Relaxed structures: P3121 IrGe4(10-10) on Fm-3m MgO(100)

2 cells of IrGe4(10-10) on 10 of MgO(100), with [1-210] along [011]; the film is strained by −4.6% and −4.9% in the plane and +4.2% along its normal. The learned potential PET-MAD placed the film on the substrate, for up to three pairs of terminations. DFT then relaxed up to 6 Å on each side of the interface, with the rest of the substrate held and the rest of the film rigid, and the same atoms of each slab alone.

The interface (72 Ge, 18 Ir, 90 Mg and 90 O atoms), relaxed in r2SCAN+rVV10:
270
Lattice="5.9181 0 0 0 14.7953 0 0 0 50.4" pbc="T T F"
Mg 2.956 0 7.378
Mg 5.915 0 7.378
O 1.477 1.479 7.362
O 4.436 1.479 7.362
Mg 2.956 2.959 7.378
Mg 5.915 2.959 7.378
O 1.477 4.438 7.362
O 4.436 4.438 7.362
Mg 2.956 5.918 7.378
Mg 5.915 5.918 7.378
O 1.477 7.398 7.362
O 4.436 7.398 7.362
Mg 2.956 8.877 7.378
Mg 5.915 8.877 7.378
O 1.477 10.357 7.362
O 4.436 10.357 7.362
Mg 2.956 11.836 7.378
Mg 5.915 11.836 7.378
O 1.477 13.316 7.362
O 4.436 13.316 7.362
O 2.956 -0.001 9.485
O 5.915 -0.001 9.485
Mg 1.477 1.479 9.466
Mg 4.436 1.479 9.466
O 2.956 2.958 9.485
O 5.915 2.958 9.485
Mg 1.477 4.438 9.466
Mg 4.436 4.438 9.466
O 2.956 5.918 9.485
O 5.915 5.918 9.485
Mg 1.477 7.398 9.466
Mg 4.436 7.398 9.466
O 2.956 8.877 9.485
O 5.915 8.877 9.485
Mg 1.477 10.357 9.466
Mg 4.436 10.357 9.466
O 2.956 11.836 9.485
O 5.915 11.836 9.485
Mg 1.477 13.316 9.466
Mg 4.436 13.316 9.466
Mg 2.957 0 11.56
Mg 5.916 0 11.56
O 1.478 1.479 11.578
O 4.437 1.479 11.578
Mg 2.957 2.959 11.56
Mg 5.916 2.959 11.56
O 1.478 4.438 11.578
O 4.437 4.438 11.578
Mg 2.957 5.918 11.56
Mg 5.916 5.918 11.56
O 1.478 7.397 11.578
O 4.437 7.397 11.578
Mg 2.957 8.877 11.56
Mg 5.916 8.877 11.56
O 1.478 10.356 11.578
O 4.437 10.356 11.578
Mg 2.957 11.836 11.56
Mg 5.916 11.836 11.56
O 1.478 13.315 11.578
O 4.437 13.315 11.578
O 0 0 13.66
O 2.959 0 13.66
Mg 1.48 1.479 13.66
Mg 4.439 1.479 13.66
O 0 2.959 13.66
O 2.959 2.959 13.66
Mg 1.48 4.439 13.66
Mg 4.439 4.439 13.66
O 0 5.918 13.66
O 2.959 5.918 13.66
Mg 1.48 7.398 13.66
Mg 4.439 7.398 13.66
O 0 8.877 13.66
O 2.959 8.877 13.66
Mg 1.48 10.357 13.66
Mg 4.439 10.357 13.66
O 0 11.836 13.66
O 2.959 11.836 13.66
Mg 1.48 13.316 13.66
Mg 4.439 13.316 13.66
Mg 0 0 15.753
Mg 2.959 0 15.753
O 1.48 1.479 15.753
O 4.439 1.479 15.753
Mg 0 2.959 15.753
Mg 2.959 2.959 15.753
O 1.48 4.439 15.753
O 4.439 4.439 15.753
Mg 0 5.918 15.753
Mg 2.959 5.918 15.753
O 1.48 7.398 15.753
O 4.439 7.398 15.753
Mg 0 8.877 15.753
Mg 2.959 8.877 15.753
O 1.48 10.357 15.753
O 4.439 10.357 15.753
Mg 0 11.836 15.753
Mg 2.959 11.836 15.753
O 1.48 13.316 15.753
O 4.439 13.316 15.753
O 0 0 17.845
O 2.959 0 17.845
Mg 1.48 1.479 17.845
Mg 4.439 1.479 17.845
O 0 2.959 17.845
O 2.959 2.959 17.845
Mg 1.48 4.439 17.845
Mg 4.439 4.439 17.845
O 0 5.918 17.845
O 2.959 5.918 17.845
Mg 1.48 7.398 17.845
Mg 4.439 7.398 17.845
O 0 8.877 17.845
O 2.959 8.877 17.845
Mg 1.48 10.357 17.845
Mg 4.439 10.357 17.845
O 0 11.836 17.845
O 2.959 11.836 17.845
Mg 1.48 13.316 17.845
Mg 4.439 13.316 17.845
O 4.44 1.476 19.944
Mg 0.004 2.957 19.944
Mg 2.959 2.957 19.946
O 1.482 4.426 19.944
O 4.439 4.426 19.942
Mg 2.963 5.914 19.938
Mg 5.917 5.914 19.941
O 1.482 7.393 19.933
O 4.439 7.393 19.932
Mg 0.002 8.874 19.938
Mg 2.96 8.875 19.939
O 1.482 10.361 19.94
O 4.441 10.358 19.938
Mg 0 11.835 19.948
Mg 2.964 11.834 19.948
Mg 2.962 14.79 19.948
O 1.483 1.474 19.956
O 1.483 13.319 19.958
O 4.441 13.319 19.951
Mg 0.003 14.79 19.951
Mg 4.441 1.48 22.014
Mg 1.487 4.446 22.039
O 0 5.907 22.02
O 2.96 5.905 22.021
Mg 1.488 7.383 22.027
Mg 4.435 7.39 22.03
O 0 8.871 22.018
O 2.967 8.873 22.026
Mg 4.441 10.346 22.031
Mg 1.488 10.352 22.041
O 2.981 0.01 22.076
O 5.909 0.008 22.073
Mg 1.492 1.475 22.07
O 2.974 2.941 22.078
O 5.911 2.942 22.057
Mg 4.433 4.436 22.055
O 2.974 11.831 22.056
O 5.914 11.833 22.052
Mg 1.487 13.3 22.06
Mg 4.441 13.304 22.074
O 1.485 1.469 24.142
Mg 0.057 3.016 24.118
O 4.443 4.432 24.149
O 1.47 4.472 24.133
Mg 2.966 5.929 24.141
Mg 5.909 5.933 24.13
O 1.483 7.371 24.12
O 4.438 7.385 24.097
Mg 0.054 8.819 24.086
O 1.484 10.33 24.084
Mg 2.895 3.02 24.25
Mg 2.921 8.835 24.155
O 4.457 10.326 24.205
Mg 0.026 11.83 24.174
Mg 2.937 11.817 24.204
O 1.491 13.304 24.158
O 4.439 13.32 24.174
Mg 0.051 14.741 24.174
Mg 2.926 14.75 24.177
O 4.483 1.482 24.371
Ge 4.552 1.777 26.348
Ge 4.586 9.619 26.383
Ge 0.509 11.27 27.017
Ge 0.525 3.608 27.09
Ir 2.725 2.785 27.554
Ge 3.771 4.955 27.595
Ir 2.627 10.216 27.592
Ge 3.842 12.284 27.58
Ge 5.455 7.378 27.661
Ge 5.427 14.793 27.874
Ge 1.958 6.571 28.521
Ge 2.003 13.924 28.528
Ir 5.783 5.202 29.032
Ge 1.234 1.486 29.097
Ge 1.151 8.893 29.088
Ir 5.75 12.653 29.12
Ge 4.042 8.897 29.183
Ge 4.034 1.525 29.279
Ge 2.01 4.04 29.592
Ge 1.946 11.432 29.611
Ge 5.456 3.173 30.456
Ge 3.79 5.564 30.532
Ge 5.411 10.574 30.457
Ge 3.75 12.958 30.584
Ir 2.619 0.325 30.915
Ir 2.648 7.722 30.882
Ge 0.576 6.408 31.169
Ge 0.553 13.82 31.218
Ge 1.845 2.498 31.773
Ge 1.842 9.884 31.764
Ge 4.827 8.04 32.042
Ge 4.812 0.655 32.051
Ge 3.532 4.116 32.611
Ge 3.532 11.514 32.611
Ir 5.602 2.807 32.968
Ir 5.602 10.205 32.968
Ge 0.842 4.965 33.224
Ge 0.842 12.363 33.224
Ge 2.462 7.381 33.424
Ge 2.462 14.779 33.424
Ge 4.949 6.526 34.302
Ge 4.949 13.923 34.302
Ge 1.032 1.579 34.729
Ge 4.176 1.578 34.73
Ir 2.805 5.279 34.73
Ge 1.032 8.977 34.729
Ge 4.176 8.976 34.73
Ir 2.805 12.677 34.73
Ge 4.953 4.032 35.151
Ge 4.953 11.429 35.151
Ge 2.468 3.173 36.026
Ge 2.468 10.571 36.026
Ge 0.841 5.589 36.232
Ge 0.841 12.987 36.232
Ir 5.604 0.351 36.486
Ir 5.604 7.749 36.486
Ge 3.528 6.444 36.846
Ge 3.528 13.842 36.846
Ge 4.83 2.53 37.372
Ge 4.83 9.928 37.372
Ge 1.857 0.674 37.701
Ge 1.857 8.072 37.701
Ge 0.578 4.15 38.267
Ge 0.578 11.548 38.267
Ir 2.649 2.843 38.543
Ir 2.649 10.241 38.543
Ge 3.775 4.998 38.899
Ge 3.775 12.395 38.899
Ge 5.449 0.009 38.984
Ge 5.449 7.406 38.984
Ge 2.014 6.545 39.832
Ge 2.014 13.942 39.832
Ge 4.09 1.687 40.258
Ir 5.778 5.378 40.333
Ge 4.09 9.085 40.258
Ir 5.778 12.775 40.333
Ge 1.224 1.733 40.381
Ge 1.224 9.13 40.381
Ge 1.969 4.068 40.954
Ge 1.969 11.465 40.954
Ge 5.381 3.313 41.734
Ge 5.381 10.71 41.734
Ir 2.676 0.375 41.843
Ir 2.676 7.772 41.843
Ge 3.865 5.63 42.047
Ge 3.865 13.028 42.047
Ge 0.45 6.984 42.33
Ge 0.45 14.382 42.33
Ge 4.579 1.246 43.099
Ge 4.579 8.644 43.099

The strained slab of P3121 IrGe4(10-10) alone (72 Ge and 18 Ir atoms), relaxed in r2SCAN+rVV10:
90
Lattice="5.9181 0 0 0 14.7953 0 0 0 30.24" pbc="T T F"
Ge 4.547 1.848 6.722
Ge 4.547 9.245 6.722
Ge 0.447 3.519 7.522
Ge 0.447 10.916 7.523
Ir 2.688 2.751 7.983
Ge 3.809 4.854 7.984
Ir 2.688 10.148 7.983
Ge 3.808 12.252 7.984
Ge 5.483 7.349 8.177
Ge 5.483 14.747 8.177
Ge 2.01 6.504 8.903
Ge 2.01 13.902 8.904
Ir 5.788 5.194 9.444
Ir 5.788 12.592 9.444
Ge 1.195 1.426 9.479
Ge 1.195 8.824 9.479
Ge 4.067 1.48 9.619
Ge 4.067 8.878 9.619
Ge 1.991 3.99 10.011
Ge 1.991 11.388 10.011
Ge 5.431 3.158 10.855
Ge 3.789 5.523 10.941
Ge 5.431 10.556 10.856
Ge 3.789 12.92 10.941
Ir 2.638 0.286 11.288
Ir 2.638 7.683 11.288
Ge 0.572 6.376 11.578
Ge 0.572 13.774 11.578
Ge 1.851 2.457 12.151
Ge 1.851 9.855 12.151
Ge 4.823 0.607 12.448
Ge 4.823 8.005 12.448
Ge 3.538 4.079 13.002
Ge 3.538 11.477 13.002
Ir 5.608 2.771 13.358
Ir 5.608 10.168 13.358
Ge 0.848 4.929 13.614
Ge 0.848 12.326 13.614
Ge 2.469 7.344 13.814
Ge 2.469 14.742 13.814
Ge 4.955 6.489 14.693
Ge 4.955 13.887 14.693
Ge 1.039 1.542 15.12
Ge 4.182 1.542 15.121
Ir 2.811 5.242 15.121
Ge 1.039 8.94 15.12
Ge 4.182 8.939 15.121
Ir 2.811 12.64 15.121
Ge 4.959 3.995 15.542
Ge 4.959 11.393 15.542
Ge 2.474 3.136 16.417
Ge 2.474 10.534 16.417
Ge 0.847 5.553 16.623
Ge 0.847 12.95 16.623
Ir 5.611 0.314 16.877
Ir 5.611 7.712 16.877
Ge 3.534 6.407 17.236
Ge 3.534 13.805 17.236
Ge 4.837 2.493 17.763
Ge 4.837 9.891 17.763
Ge 1.864 0.638 18.092
Ge 1.864 8.035 18.092
Ge 0.584 4.113 18.658
Ge 0.584 11.511 18.658
Ir 2.655 2.806 18.934
Ir 2.655 10.204 18.934
Ge 3.781 4.961 19.29
Ge 3.781 12.359 19.29
Ge 5.455 7.37 19.375
Ge 5.455 14.767 19.375
Ge 2.02 6.508 20.223
Ge 2.02 13.906 20.223
Ge 4.096 1.65 20.648
Ge 4.096 9.048 20.648
Ir 5.784 5.341 20.724
Ir 5.784 12.739 20.724
Ge 1.23 1.696 20.771
Ge 1.23 9.094 20.771
Ge 1.975 4.031 21.345
Ge 1.975 11.428 21.345
Ge 5.387 3.276 22.124
Ge 5.387 10.673 22.124
Ir 2.683 0.338 22.233
Ir 2.683 7.736 22.233
Ge 3.871 5.594 22.438
Ge 3.871 12.991 22.438
Ge 0.456 6.947 22.721
Ge 0.456 14.345 22.721
Ge 4.585 1.209 23.49
Ge 4.585 8.607 23.49
